Relaxed point defects in CuAsSe (Pbcn)

Each is one defect in a periodic cell, named by the atoms that it adds and removes. Nearby atoms may have rearranged, and its site needn't be the most stable one. Unless it was free, the lattice is the bulk crystal's, which may come from another functional.

Se in place of one As atom (As47Cu48Se49, charge +1), relaxed in HSE06:
144
Lattice="0 -13.5713 0 11.7849 -6.7857 0 0 0 19.2654" pbc="T T T"
Se 3.947 -15.661 0.243
Se 1.956 -12.261 0.248
Se 3.944 -8.87 0.247
Se 1.946 -5.478 0.238
As 5.718 -12.375 0.33
As 0.192 -8.972 0.342
As 5.715 -5.591 0.331
As 0.192 -2.206 0.336
Cu 7.886 -16.026 0.61
Cu 9.792 -12.636 0.616
Cu 7.885 -9.237 0.602
Cu 9.795 -5.833 0.628
Cu 3.937 -15.697 2.644
Cu 1.952 -12.307 2.644
Cu 3.939 -8.907 2.645
Cu 1.95 -5.519 2.633
As 11.603 -15.968 2.812
As 6.076 -12.572 2.802
As 11.6 -9.186 2.812
As 6.073 -5.789 2.804
Se 7.831 -16.046 3.001
Se 9.852 -12.659 3.006
Se 7.837 -9.259 2.996
Se 9.85 -5.868 3.015
Se 3.945 -13.42 3.441
Se 1.942 -10.026 3.443
Se 3.941 -6.63 3.442
Se 1.939 -3.241 3.444
As 5.73 -10.235 3.544
As 5.727 -3.453 3.548
As 0.164 -13.627 3.558
As 0.168 -6.838 3.554
Cu 9.815 -17.166 3.814
Cu 7.857 -13.782 3.803
Cu 9.814 -10.39 3.809
Cu 7.855 -6.997 3.805
Cu 3.927 -13.779 5.816
Cu 1.967 -10.386 5.823
Cu 3.924 -6.99 5.816
Cu 1.967 -3.603 5.824
As 6.055 -17.021 6.071
As 11.617 -13.621 6.071
As 6.058 -10.236 6.067
As 11.618 -6.841 6.079
Se 9.833 -16.807 6.189
Se 7.833 -13.424 6.182
Se 9.833 -10.021 6.181
Se 7.832 -6.634 6.184
Se 1.941 -12.653 6.618
Se 3.961 -9.261 6.616
Se 1.939 -5.867 6.625
Se 3.957 -2.476 6.621
As 5.712 -12.579 6.818
As 0.183 -9.171 6.809
As 5.709 -5.792 6.822
As 0.181 -2.394 6.818
Cu 9.828 -19.085 6.986
Cu 7.837 -15.701 6.996
Cu 9.827 -12.298 6.979
Cu 7.84 -8.913 6.988
Cu 2.002 -12.633 9.009
Cu 3.906 -9.231 9.007
Cu 1.996 -5.839 9.017
Cu 3.896 -2.447 9.014
As 11.603 -15.745 9.281
As 6.074 -12.376 9.292
As 11.601 -8.986 9.29
As 6.076 -5.585 9.295
Se 9.836 -19.043 9.388
Se 7.832 -15.654 9.394
Se 9.832 -12.259 9.378
Se 7.837 -8.878 9.386
Se 3.95 -11.478 9.872
As 0.199 -11.354 9.906
Se 1.957 -8.085 9.87
Se 3.95 -4.693 9.881
As 0.188 -4.585 9.948
Se 1.945 -1.298 9.877
As 5.699 -14.764 9.957
As 5.71 -7.978 9.951
Cu 7.879 -17.904 10.244
Cu 9.794 -14.499 10.23
Cu 7.875 -11.13 10.24
Cu 9.79 -7.725 10.226
Cu 3.964 -11.434 12.26
Cu 1.966 -8.037 12.262
Cu 3.942 -4.648 12.273
Cu 1.937 -1.255 12.269
As 11.624 -17.878 12.378
As 6.052 -14.557 12.434
As 11.604 -11.178 12.421
As 6.075 -7.788 12.422
Se 7.822 -17.881 12.639
Se 9.865 -14.507 12.625
Se 7.834 -11.103 12.635
Se 9.813 -7.731 12.609
Se 3.933 -13.704 13.097
Se 1.959 -10.326 13.073
Se 3.962 -6.933 13.086
Se 1.942 -3.53 13.078
Se 0.112 -13.467 13.191
As 5.742 -10.122 13.195
As 0.175 -6.722 13.186
As 5.727 -3.33 13.2
Cu 9.819 -16.759 13.445
Cu 7.864 -13.389 13.437
Cu 9.811 -9.972 13.431
Cu 7.862 -6.595 13.426
Cu 3.947 -13.36 15.475
Cu 1.967 -9.978 15.455
Cu 3.932 -6.582 15.466
Cu 1.968 -3.216 15.456
As 6.064 -16.907 15.72
As 11.619 -13.523 15.707
As 6.062 -10.126 15.717
Se 9.86 -17.146 15.818
Se 7.856 -13.74 15.813
Se 9.845 -10.353 15.807
Se 7.843 -6.937 15.811
As 11.632 -6.773 15.848
Se 1.944 -14.507 16.266
Se 3.953 -11.094 16.267
Se 1.934 -7.707 16.253
Se 3.961 -4.316 16.266
As 5.726 -14.574 16.472
As 0.195 -11.18 16.493
As 5.716 -7.79 16.467
As 0.182 -4.401 16.469
Cu 9.844 -14.86 16.626
Cu 7.845 -11.463 16.618
Cu 9.805 -8.09 16.643
Cu 7.849 -4.663 16.624
Cu 1.994 -7.729 18.649
Cu 1.997 -14.51 18.676
Cu 3.916 -11.113 18.662
Cu 3.91 -4.336 18.66
As 6.086 -14.762 18.944
As 11.596 -11.383 18.941
As 6.08 -7.976 18.94
As 11.608 -18.156 18.968
Se 9.846 -14.883 19.017
Se 7.853 -11.483 19.011
Se 9.856 -8.077 19.023
Se 7.85 -4.697 19.015

One interstitial As atom (As49Cu48Se48, charge -3), loosely relaxed in r2SCAN:
145
Lattice="0 -13.5713 0 11.7849 -6.7857 0 0 0 19.2654" pbc="T T T"
Se 1.844 -5.61 0.141
As 5.64 -12.299 0.265
As 0.104 -9.078 0.274
Se 3.896 -8.803 0.301
As 5.57 -5.623 0.316
Se 3.986 -2.3 0.296
Se 2.618 -12.496 0.426
Cu 9.942 -12.477 0.493
Cu 7.896 -15.909 0.555
Cu 7.86 -9.304 0.57
As 0.207 -1.338 0.602
Cu 9.173 -5.944 0.749
As 0.181 -12.536 1.485
Cu 1.966 -5.699 2.493
Cu 3.903 -15.743 2.689
Cu 3.956 -8.905 2.691
As 11.584 -16.03 2.793
As 6.168 -12.522 2.758
As 6.069 -5.782 2.805
Se 7.861 -15.916 2.935
Se 9.908 -12.552 2.903
Cu 2.151 -12.327 2.853
As 11.732 -9 2.95
Se 7.89 -9.245 2.957
Se 9.722 -5.845 3.019
Se 1.994 -3.503 3.335
As 5.742 -10.191 3.525
Se 2.001 -10.017 3.513
As 0.196 -6.858 3.485
Se 3.908 -6.653 3.483
As 5.737 -3.398 3.516
Se 4.149 -13.51 3.593
Cu 9.754 -17.161 3.695
Cu 7.961 -13.674 3.729
Cu 9.922 -10.294 3.75
Cu 7.805 -7.023 3.755
As 1.171 -14.084 4.191
Cu 1.924 -3.463 5.761
Cu 1.999 -10.277 5.898
Cu 3.883 -6.867 5.868
Cu 3.848 -13.731 5.971
As 11.604 -13.568 6.042
As 11.647 -20.24 6.118
As 6.076 -16.944 6.069
Se 9.797 -16.779 6.098
Se 7.832 -13.391 6.121
As 6.067 -10.15 6.069
Se 9.852 -9.993 6.148
Se 7.838 -6.639 6.134
Se 3.956 -9.135 6.68
Se 1.925 -5.732 6.664
Se 3.921 -2.445 6.676
As 5.676 -12.518 6.819
As 0.175 -9.126 6.792
As 5.702 -5.735 6.8
Cu 9.782 -19.024 6.937
Cu 7.85 -15.657 6.938
Se 1.991 -12.471 6.859
Cu 9.821 -12.275 6.904
Cu 7.873 -8.906 6.942
As 0.205 -2.261 6.859
Cu 2.003 -5.829 9.049
Cu 3.901 -9.203 9.057
Cu 3.898 -2.443 9.054
Cu 2.018 -12.604 9.226
Se 9.8 -19.091 9.335
As 11.588 -15.769 9.293
Se 7.841 -15.687 9.331
As 6.108 -12.365 9.314
Se 9.828 -12.291 9.308
As 11.596 -9.015 9.34
Se 7.863 -8.914 9.34
As 6.098 -5.577 9.289
As 5.685 -14.769 9.941
Se 1.972 -8.064 9.922
As 5.708 -7.99 9.946
Se 3.938 -4.684 9.923
Se 1.987 -1.306 9.946
As 0.178 -11.381 9.978
Se 3.969 -11.425 9.962
As 0.21 -4.613 9.968
Cu 9.784 -14.533 10.142
Cu 7.89 -17.929 10.193
Cu 7.913 -11.157 10.2
Cu 9.8 -7.766 10.191
Cu 1.95 -8.057 12.322
Cu 3.918 -4.673 12.315
Cu 1.956 -1.281 12.335
As 6.069 -14.603 12.438
Cu 3.935 -11.443 12.351
As 11.588 -11.232 12.447
As 6.088 -7.817 12.436
As 11.566 -18.011 12.457
Se 9.802 -14.562 12.532
Se 7.819 -17.949 12.572
Se 7.857 -11.18 12.58
Se 9.806 -7.774 12.582
Se 3.929 -13.72 13.122
Se 1.941 -10.332 13.115
Se 3.938 -6.944 13.114
Se 1.957 -3.553 13.115
As 0.164 -13.583 13.187
As 5.74 -10.181 13.18
As 0.149 -6.796 13.18
As 5.695 -3.385 13.164
Cu 9.783 -16.807 13.358
Cu 7.859 -13.445 13.392
Cu 9.815 -10.032 13.379
Cu 7.861 -6.635 13.395
Cu 3.901 -13.445 15.521
Cu 1.913 -10.09 15.503
Cu 3.9 -6.677 15.509
Cu 1.926 -3.323 15.504
Se 9.83 -17.102 15.725
As 6.046 -16.977 15.713
As 11.573 -13.588 15.718
As 6.081 -10.193 15.72
As 11.61 -6.828 15.738
Se 7.833 -13.732 15.771
Se 9.83 -10.322 15.756
Se 7.853 -6.928 15.775
Se 1.959 -14.619 16.288
Se 3.919 -11.166 16.253
Se 1.918 -7.813 16.25
Se 3.904 -4.419 16.287
As 5.703 -7.838 16.449
As 5.679 -14.63 16.46
As 0.153 -11.273 16.518
Cu 7.855 -4.656 16.544
As 0.152 -4.445 16.517
Cu 9.788 -14.855 16.602
Cu 7.879 -11.454 16.576
Cu 9.813 -8.066 16.587
Cu 2.225 -14.577 18.622
Cu 3.921 -10.896 18.577
Cu 1.899 -7.862 18.632
Cu 3.775 -4.473 18.654
As 10.939 -18.067 18.831
As 11.622 -11.112 18.932
As 6.103 -8.001 18.941
Se 7.626 -4.544 18.927
As 6.048 -14.745 18.961
Se 9.808 -14.734 18.995
Se 7.913 -11.511 18.955
Se 9.697 -8.013 18.971

One interstitial As atom (As49Cu48Se48, charge -1), loosely relaxed in r2SCAN:
145
Lattice="0 -13.5713 0 11.7849 -6.7857 0 0 0 19.2654" pbc="T T T"
Se 1.994 -12.239 0.206
Se 3.926 -8.879 0.234
Se 3.92 -15.638 0.289
As 5.73 -12.315 0.308
As 0.199 -8.927 0.341
Se 1.965 -5.475 0.254
As 5.683 -5.543 0.338
As 0.221 -2.124 0.366
Cu 9.75 -5.739 0.523
Cu 7.896 -15.939 0.571
Cu 9.791 -12.561 0.585
Cu 7.911 -9.158 0.554
Cu 1.995 -12.146 2.577
Cu 3.958 -9.032 2.591
Cu 2.011 -5.825 2.585
Cu 3.892 -15.563 2.676
As 11.591 -15.904 2.839
As 6.139 -12.489 2.786
As 6.06 -5.694 2.834
Se 7.946 -15.852 2.942
Se 7.875 -9.139 2.945
As 11.514 -8.875 2.866
Se 9.601 -5.578 2.891
Se 9.869 -12.455 2.965
As 11.778 -20.008 3.284
As 5.773 -16.824 3.527
Se 3.943 -13.296 3.46
As 5.76 -10.17 3.525
Se 1.965 -9.961 3.505
Se 4.014 -6.842 3.461
As 0.155 -6.764 3.562
Se 2.843 -3.935 3.703
Cu 9.804 -16.99 3.823
Cu 7.927 -13.619 3.75
Cu 9.828 -10.198 3.826
Cu 7.821 -6.903 3.769
As 1.695 -1.876 4.246
Cu 3.86 -13.738 5.842
As 11.598 -6.747 5.849
Cu 1.988 -10.306 5.888
Cu 3.9 -6.912 5.864
Cu 1.934 -3.572 5.978
As 6.084 -16.927 6.097
As 11.594 -13.561 6.124
Se 7.837 -13.423 6.143
As 6.078 -10.164 6.084
Se 9.825 -16.811 6.187
Se 9.865 -10.032 6.206
Se 7.833 -6.648 6.151
Se 1.91 -12.562 6.641
Se 3.952 -9.177 6.679
As 5.678 -12.543 6.787
As 0.197 -9.136 6.832
Se 1.953 -5.817 6.765
As 5.689 -5.731 6.801
Se 3.99 -2.374 6.786
Cu 9.846 -19.107 6.895
As 0.191 -2.264 6.944
Cu 7.874 -15.673 6.968
Cu 9.8 -12.3 6.975
Cu 7.88 -8.911 6.959
Cu 1.944 -12.675 9.03
Cu 3.892 -9.261 9.059
Cu 1.98 -5.87 9.152
Cu 3.868 -2.434 9.16
Se 9.804 -19.148 9.309
As 11.582 -15.785 9.322
As 6.067 -12.382 9.293
As 6.074 -5.594 9.297
Se 7.85 -15.717 9.359
Se 9.794 -12.33 9.373
Se 7.836 -8.925 9.355
As 11.539 -9.13 9.456
Se 3.894 -11.51 9.896
As 0.169 -11.419 9.932
Se 1.978 -8.12 9.944
As 5.679 -8.011 9.947
Se 3.919 -4.693 9.936
As 5.699 -14.791 9.978
Se 1.915 -1.314 9.952
As 0.179 -4.67 10.067
Cu 7.897 -17.98 10.185
Cu 9.783 -14.568 10.211
Cu 7.867 -11.173 10.204
Cu 9.775 -7.798 10.225
Cu 3.932 -11.446 12.296
Cu 1.956 -8.076 12.339
Cu 3.927 -4.671 12.324
Cu 1.959 -1.279 12.337
As 11.584 -18.016 12.434
As 6.067 -7.807 12.441
As 6.082 -14.593 12.464
As 11.579 -11.268 12.517
Se 7.833 -17.954 12.576
Se 9.817 -14.566 12.604
Se 7.847 -11.166 12.589
Se 9.789 -7.767 12.617
Se 3.934 -13.709 13.126
Se 1.959 -10.349 13.119
Se 3.925 -6.935 13.129
Se 1.961 -3.552 13.126
As 0.156 -13.58 13.167
As 5.722 -10.175 13.161
As 0.173 -6.814 13.233
As 5.712 -3.386 13.171
Cu 9.8 -16.829 13.37
Cu 7.874 -13.424 13.403
Cu 9.804 -10.03 13.394
Cu 7.843 -6.629 13.4
Cu 3.921 -13.41 15.511
Cu 1.987 -10.019 15.499
Cu 3.919 -6.601 15.514
Cu 1.977 -3.233 15.504
As 6.072 -16.937 15.721
As 6.076 -10.148 15.709
As 11.617 -6.754 15.719
Se 9.823 -17.082 15.764
Se 7.867 -13.683 15.791
As 11.615 -13.566 15.763
Se 9.845 -10.288 15.79
Se 7.868 -6.908 15.784
Se 1.952 -14.539 16.305
Se 3.948 -11.151 16.291
Se 1.968 -7.762 16.315
Se 3.935 -4.35 16.324
As 0.183 -11.168 16.445
As 5.708 -7.786 16.45
As 5.71 -14.579 16.453
As 0.195 -4.395 16.474
Cu 9.817 -14.83 16.59
Cu 7.871 -11.412 16.571
Cu 9.841 -8.024 16.587
Cu 7.859 -4.642 16.566
Cu 2.004 -14.508 18.685
Cu 3.942 -11.106 18.667
Cu 1.992 -7.723 18.69
Cu 3.902 -4.303 18.713
As 11.596 -18.123 18.933
As 6.098 -14.726 18.95
As 6.099 -7.946 18.94
Se 7.824 -4.588 18.95
Se 9.834 -14.797 18.979
Se 7.891 -11.394 18.96
As 11.587 -11.322 18.972
Se 9.848 -8 18.981

One interstitial As atom (As49Cu48Se48, charge +1), relaxed in r2SCAN:
145
Lattice="0 -13.5713 0 11.7849 -6.7857 0 0 0 19.2654" pbc="T T T"
Se 3.894 -15.689 0.336
As 5.682 -12.372 0.302
Se 1.935 -12.34 0.291
Se 3.86 -8.932 0.3
As 5.661 -5.568 0.322
Se 1.946 -5.525 0.299
As 0.138 -2.215 0.35
As 0.199 -8.998 0.355
Cu 7.814 -9.123 0.47
Cu 7.834 -16.017 0.564
Cu 9.78 -12.743 0.595
Cu 9.767 -5.793 0.564
As 8.78 -10.871 1.748
As 6.614 -12.283 2.646
Cu 3.908 -15.529 2.749
Cu 2.022 -12.41 2.684
Cu 3.869 -8.945 2.692
Cu 2.021 -5.491 2.687
As 6.041 -5.692 2.827
Se 7.82 -16.053 2.947
As 11.635 -15.982 2.866
As 11.59 -9.175 2.862
Se 9.891 -5.755 2.938
Se 9.932 -12.861 3.135
Se 7.704 -8.878 3.082
Se 4.104 -13.26 3.412
Se 1.958 -10.149 3.5
Se 3.938 -6.68 3.493
Se 1.98 -3.235 3.49
As 0.2 -13.59 3.559
As 5.677 -10.2 3.58
As 0.361 -6.883 3.63
As 5.647 -3.354 3.557
Cu 9.805 -17.104 3.8
Cu 7.822 -13.896 3.875
Cu 9.777 -10.364 3.878
Cu 7.895 -6.62 3.866
Cu 3.914 -13.761 5.719
Cu 1.988 -10.383 5.895
Cu 3.931 -6.936 5.883
Cu 1.987 -3.547 5.877
As 6.053 -16.964 6.101
As 11.693 -13.614 6.147
As 6.041 -10.197 6.114
As 11.624 -6.794 6.099
Se 9.814 -16.805 6.172
Se 7.832 -13.427 6.188
Se 9.798 -10.073 6.217
Se 7.871 -6.635 6.223
Se 1.995 -12.638 6.677
Se 3.923 -9.195 6.681
Se 2.012 -5.784 6.738
Se 3.939 -2.396 6.685
As 5.654 -12.578 6.807
As 5.705 -5.757 6.839
As 0.192 -2.369 6.817
As 0.212 -9.197 6.854
Cu 9.856 -19.069 6.959
Cu 7.838 -15.698 6.966
Cu 9.862 -12.362 6.95
Cu 7.824 -8.923 6.964
Cu 1.996 -12.624 9.063
Cu 3.887 -9.213 9.061
Cu 2.006 -5.825 9.124
Cu 3.887 -2.417 9.062
Se 9.819 -19.075 9.349
As 11.593 -15.776 9.336
As 6.07 -12.369 9.306
Se 9.812 -12.321 9.347
As 11.587 -8.978 9.311
As 6.086 -5.571 9.326
Se 7.843 -15.694 9.358
Se 7.843 -8.909 9.356
Se 3.916 -11.455 9.914
Se 1.975 -8.068 9.936
Se 3.934 -4.651 9.929
Se 1.966 -1.281 9.931
As 5.687 -14.778 9.962
As 0.205 -11.393 9.967
As 5.687 -7.991 9.951
As 0.188 -4.6 9.956
Cu 7.896 -17.932 10.213
Cu 9.782 -14.553 10.206
Cu 7.884 -11.162 10.187
Cu 9.781 -7.748 10.174
Cu 3.898 -11.452 12.302
Cu 1.959 -8.055 12.324
Cu 3.915 -4.652 12.313
Cu 1.96 -1.273 12.323
As 11.587 -11.205 12.441
As 6.062 -7.796 12.444
As 11.595 -17.991 12.455
As 6.061 -14.591 12.457
Se 7.835 -17.941 12.596
Se 9.804 -14.557 12.594
Se 7.82 -11.152 12.57
Se 9.806 -7.747 12.564
Se 3.917 -13.705 13.122
Se 1.962 -10.313 13.122
As 5.685 -10.171 13.125
Se 3.919 -6.913 13.116
Se 1.956 -3.533 13.122
As 0.168 -13.567 13.166
As 0.16 -6.784 13.159
As 5.705 -3.392 13.18
Cu 9.79 -10.003 13.319
Cu 9.801 -16.811 13.389
Cu 7.855 -13.4 13.385
Cu 7.854 -6.63 13.395
Cu 3.889 -13.43 15.508
Cu 1.963 -10.029 15.502
Cu 3.885 -6.622 15.5
Cu 1.973 -3.251 15.5
As 6.047 -16.969 15.729
As 11.604 -13.581 15.706
Se 9.851 -10.294 15.71
As 6.014 -10.176 15.652
As 11.607 -6.791 15.712
Se 9.823 -17.133 15.775
Se 7.862 -13.81 15.752
Se 7.839 -6.934 15.777
Cu 7.858 -11.495 16.238
Se 1.936 -14.572 16.32
Se 3.902 -11.181 16.311
Se 1.94 -7.772 16.315
Se 3.915 -4.388 16.335
As 5.673 -14.619 16.443
As 0.184 -11.212 16.445
As 5.672 -7.818 16.409
As 0.181 -4.432 16.429
Cu 9.85 -14.874 16.583
Cu 9.809 -8.048 16.56
Cu 7.844 -4.674 16.576
Se 7.775 -11.506 18.629
Cu 1.954 -14.589 18.707
Cu 3.85 -11.162 18.697
Cu 1.965 -7.761 18.696
Cu 3.857 -4.333 18.722
As 11.587 -18.182 18.941
As 6.045 -14.783 18.942
As 11.574 -11.417 18.934
As 5.985 -7.965 18.907
Se 9.809 -8.01 18.941
Se 9.801 -14.928 18.976
Se 7.831 -4.676 18.968

One interstitial As atom (As49Cu48Se48, charge -2, atomic moments summing to 0.6 μB), loosely relaxed in r2SCAN:
145
Lattice="0 -13.5713 0 11.7849 -6.7857 0 0 0 19.2654" pbc="T T T"
Se 1.972 -5.528 0.241
Se 3.925 -15.719 0.282
As 5.657 -12.449 0.282
Se 1.968 -12.299 0.266
As 0.214 -8.986 0.334
Se 3.952 -8.907 0.268
As 5.718 -5.594 0.329
As 0.223 -2.181 0.324
Cu 7.95 -9.206 0.459
Cu 7.905 -15.998 0.575
Cu 9.8 -12.606 0.644
Cu 9.801 -5.819 0.551
Cu 1.908 -12.287 2.644
Cu 3.922 -8.835 2.649
Cu 2.069 -5.559 2.605
Se 8.015 -8.694 2.74
Cu 3.853 -2.275 2.664
As 11.692 -15.946 2.846
As 5.672 -12.644 2.82
As 11.606 -9.117 2.815
As 6.126 -5.653 2.835
Se 9.857 -19.19 2.921
Se 7.852 -15.859 2.96
Se 9.986 -12.65 3.016
Se 3.597 -13.661 3.525
Se 2.049 -10.084 3.493
As 5.793 -10.126 3.468
As 0.363 -6.864 3.525
Se 3.996 -6.605 3.508
Se 1.918 -3.366 3.492
As 0.127 -13.499 3.558
Cu 9.706 -10.166 3.608
As 5.715 -3.322 3.581
Cu 9.808 -16.958 3.773
Cu 7.668 -13.61 3.791
Cu 7.936 -6.648 3.85
As 7.774 -11.271 4.307
Cu 3.876 -13.691 5.899
Cu 1.963 -10.313 5.879
Cu 3.856 -6.938 5.89
Cu 1.984 -3.495 5.882
As 5.988 -10.116 5.993
As 6.031 -16.972 6.115
As 11.618 -13.561 6.051
Se 9.849 -9.975 6.117
As 11.591 -6.741 6.11
Se 9.783 -16.797 6.158
Se 7.83 -6.643 6.204
Se 7.806 -13.564 6.302
Se 1.942 -12.546 6.724
Se 1.937 -5.741 6.69
Se 3.928 -2.389 6.72
As 5.668 -12.493 6.806
As 0.177 -9.138 6.808
Se 3.774 -9.112 6.815
As 5.66 -5.778 6.819
As 0.213 -2.31 6.83
Cu 9.782 -12.276 6.872
Cu 9.788 -19.055 6.951
Cu 7.818 -8.931 6.956
Cu 7.819 -15.814 7.061
Cu 2 -12.618 9.106
Cu 1.993 -5.824 9.067
Cu 3.898 -2.446 9.095
Cu 3.845 -9.207 9.161
Se 9.805 -19.089 9.343
As 11.569 -15.762 9.303
As 6.071 -12.398 9.265
Se 9.83 -12.297 9.292
As 11.601 -8.969 9.316
Se 7.855 -8.932 9.344
As 6.071 -5.607 9.311
Se 7.838 -15.712 9.428
Se 3.933 -11.471 9.943
Se 3.926 -4.689 9.937
Se 1.985 -1.283 9.947
As 5.678 -14.784 10.003
As 0.192 -11.387 9.958
Se 1.922 -8.033 9.965
As 5.697 -8.026 9.966
As 0.205 -4.591 9.952
Cu 7.874 -17.973 10.211
Cu 9.781 -14.513 10.187
Cu 7.883 -11.195 10.165
Cu 9.783 -7.764 10.177
Cu 3.953 -11.487 12.327
Cu 1.965 -8.081 12.339
Cu 3.945 -4.69 12.325
Cu 1.993 -1.301 12.331
As 11.598 -18.013 12.447
As 11.595 -11.232 12.448
As 6.098 -7.848 12.449
As 6.091 -14.641 12.47
Se 7.853 -17.985 12.593
Se 9.835 -14.579 12.577
Se 7.87 -11.202 12.556
Se 9.831 -7.799 12.57
Se 3.954 -13.744 13.149
As 0.193 -13.588 13.141
Se 1.982 -10.352 13.111
Se 3.95 -6.96 13.118
Se 1.976 -3.568 13.12
As 5.748 -10.222 13.161
As 0.184 -6.801 13.179
As 5.729 -3.432 13.202
Cu 9.809 -16.832 13.389
Cu 7.883 -13.456 13.397
Cu 9.806 -10.051 13.381
Cu 7.884 -6.675 13.394
Cu 3.942 -13.439 15.539
Cu 1.985 -10.035 15.49
Cu 3.926 -6.653 15.501
Cu 1.975 -3.264 15.504
As 6.069 -16.998 15.738
As 11.619 -13.578 15.731
As 6.079 -10.201 15.709
As 11.636 -6.792 15.683
Se 9.842 -17.102 15.781
Se 7.872 -13.729 15.788
Se 9.824 -10.353 15.77
Se 7.876 -6.936 15.777
Se 1.966 -14.57 16.308
Se 3.93 -11.17 16.295
Se 1.961 -7.782 16.308
Se 3.921 -4.406 16.312
As 0.201 -11.214 16.43
As 5.713 -7.842 16.417
As 5.72 -14.645 16.453
Cu 9.861 -8.072 16.513
As 0.186 -4.431 16.461
Cu 9.839 -14.841 16.604
Cu 7.856 -11.463 16.618
Cu 7.878 -4.672 16.581
Cu 2.022 -14.544 18.692
Cu 3.905 -11.149 18.686
Cu 2.007 -7.781 18.691
Cu 3.921 -4.381 18.696
As 11.598 -18.171 18.921
As 6.102 -14.796 18.927
As 6.119 -7.984 18.906
Se 9.89 -8.031 18.893
Se 9.848 -14.842 18.997
Se 7.864 -11.482 19.02
As 11.583 -11.384 18.964
Se 7.878 -4.657 18.974

One interstitial As atom (As49Cu48Se48, atomic moments summing to 0.7 μB), loosely relaxed in r2SCAN:
145
Lattice="0 -13.5713 0 11.7849 -6.7857 0 0 0 19.2654" pbc="T T T"
Se 3.931 -15.688 0.306
As 5.7 -12.361 0.322
Se 1.964 -12.29 0.299
As 0.197 -8.963 0.346
Se 3.902 -8.912 0.308
As 5.696 -5.58 0.333
Se 1.952 -5.51 0.285
As 0.187 -2.184 0.338
Cu 7.892 -9.209 0.55
Cu 7.892 -15.979 0.577
Cu 9.786 -12.604 0.578
Cu 9.782 -5.808 0.577
Cu 3.933 -15.686 2.696
Cu 1.961 -12.299 2.685
Cu 3.909 -8.907 2.696
Cu 1.952 -5.523 2.678
As 11.593 -15.936 2.838
As 6.079 -12.538 2.816
As 11.592 -9.152 2.827
As 6.079 -5.76 2.819
Se 7.852 -9.193 2.94
Se 7.86 -15.967 2.961
Se 9.829 -12.589 2.96
Se 9.827 -5.8 2.96
As 0.171 -13.563 3.546
Se 3.922 -13.425 3.487
As 5.708 -10.182 3.52
Se 1.95 -10.041 3.503
Se 3.917 -6.641 3.484
As 5.725 -3.396 3.536
Se 1.96 -3.254 3.467
As 0.169 -6.782 3.558
Cu 9.803 -17.113 3.771
Cu 7.865 -13.715 3.762
Cu 9.8 -10.329 3.754
Cu 7.868 -6.944 3.751
Cu 2.011 -3.556 5.847
Cu 3.928 -13.722 5.87
Cu 1.985 -10.323 5.892
Cu 3.929 -6.934 5.868
As 6.082 -16.966 6.077
As 11.62 -13.573 6.107
Se 7.851 -13.429 6.147
As 6.061 -10.183 6.062
Se 9.829 -10.039 6.133
As 11.628 -6.788 6.089
Se 7.866 -6.631 6.135
Se 9.825 -16.824 6.155
Se 1.982 -12.58 6.675
Se 3.95 -9.191 6.681
Se 1.98 -5.795 6.675
Se 3.962 -2.416 6.667
As 5.709 -12.541 6.816
As 0.195 -9.149 6.828
As 5.721 -5.762 6.812
As 0.218 -2.369 6.753
Cu 9.821 -12.297 6.943
Cu 7.849 -8.91 6.879
Cu 9.837 -19.089 6.957
Cu 7.864 -15.695 6.951
Cu 3.965 -2.431 9.047
Cu 2.02 -12.569 9.064
Cu 3.916 -9.189 9.066
Cu 2.016 -5.791 9.06
As 11.611 -8.964 9.238
As 11.6 -15.754 9.321
Se 7.88 -15.67 9.341
As 6.105 -12.344 9.312
Se 9.825 -12.283 9.337
Se 7.836 -8.921 9.256
As 6.116 -5.576 9.309
Se 9.825 -19.06 9.359
Se 2.037 -1.267 9.825
Se 3.95 -11.428 9.924
Se 1.985 -8.03 9.894
Se 3.962 -4.665 9.921
As 0.207 -4.578 9.942
As 5.734 -14.758 9.957
As 0.218 -11.369 9.976
As 5.723 -7.981 9.97
Cu 7.901 -17.909 10.206
Cu 9.806 -14.511 10.196
Cu 7.906 -11.119 10.213
Cu 9.781 -7.742 10.183
As 11.338 -8.238 12.21
Cu 2.28 -1.471 12.175
Cu 3.94 -11.401 12.321
Cu 1.985 -8.008 12.267
Cu 3.969 -4.658 12.31
As 6.135 -14.581 12.45
As 11.654 -17.952 12.475
As 11.601 -11.238 12.47
Se 9.004 -7.829 12.495
As 6.045 -7.739 12.515
Se 7.845 -17.826 12.595
Se 9.846 -14.537 12.584
Se 7.837 -11.221 12.593
Se 4.013 -13.683 13.107
Se 2.009 -10.207 13.106
Se 3.886 -6.905 13.138
As 5.745 -10.156 13.196
As 0.201 -6.808 13.19
Se 2.009 -3.613 13.178
As 5.708 -3.333 13.19
Cu 9.858 -16.771 13.402
Cu 7.903 -13.44 13.429
As 0.727 -13.302 13.398
Cu 9.81 -9.957 13.377
Cu 7.61 -6.312 13.679
Cu 3.893 -13.432 15.512
Cu 1.976 -10.032 15.5
Cu 3.896 -6.633 15.521
Cu 1.988 -3.243 15.553
As 6.056 -16.935 15.742
As 11.615 -13.581 15.719
As 6.062 -10.176 15.745
As 11.614 -6.776 15.736
Se 9.841 -17.104 15.782
Se 7.867 -13.714 15.799
Se 9.823 -10.311 15.767
Se 7.832 -6.908 15.93
Se 3.921 -11.172 16.316
Se 1.949 -7.774 16.331
Se 3.936 -4.384 16.345
Se 1.952 -14.568 16.37
As 0.181 -4.418 16.45
As 5.697 -14.585 16.462
As 0.194 -11.198 16.478
As 5.666 -7.824 16.491
Cu 9.83 -14.843 16.593
Cu 7.862 -11.444 16.58
Cu 9.836 -8.065 16.584
Cu 7.858 -4.609 16.603
Cu 2.001 -14.543 18.749
Cu 3.894 -11.142 18.705
Cu 1.994 -7.753 18.706
Cu 3.891 -4.353 18.731
As 11.579 -11.381 18.947
As 11.591 -18.162 18.964
As 6.09 -14.763 18.951
Se 9.829 -14.843 18.986
Se 7.872 -11.449 18.976
As 6.066 -7.997 18.965
Se 9.825 -8.048 18.98
Se 7.861 -4.643 19.001
